Relaxed crystal structures

Ba2Ag2NiO2Se2 (I4/mmm), relaxed in r2SCAN:
{"group": "I4/mmm", "cell": {"a": 4.218, "c": 20.063}, "sites": [["Ag", "4d", 0, 0.5, 0.25], ["Ba", "4e", 0, 0, 0.4143], ["Ni", "2a", 0, 0, 0], ["O", "4c", 0, 0.5, 0], ["Se", "4e", 0, 0, 0.1611]]}

Ba2AgNiO4 (Cmmm), relaxed in r2SCAN:
{"group": "Cmmm", "cell": {"a": 8.147, "b": 8.627, "c": 3.671}, "sites": [["Ag", "2a", 0, 0, 0], ["Ba", "4f", 0.25, 0.25, 0.5], ["Ni", "2b", 0.5, 0, 0], ["O", "4g", 0.2637, 0, 0], ["O", "4i", 0, 0.2923, 0]]}

AgNi4O5 (C2/m), relaxed in r2SCAN:
{"group": "C2/m", "cell": {"a": 10.034, "b": 2.941, "c": 7.561, "beta": 120.11}, "sites": [["Ag", "2a", 0, 0, 0], ["Ni", "4i", 0.2041, 0, 0.7895], ["Ni", "4i", 0.5949, 0, 0.3993], ["O", "4i", 0.6146, 0, 0.8699], ["O", "4i", 0.787, 0, 0.6761], ["O", "2c", 0, 0, 0.5]]}
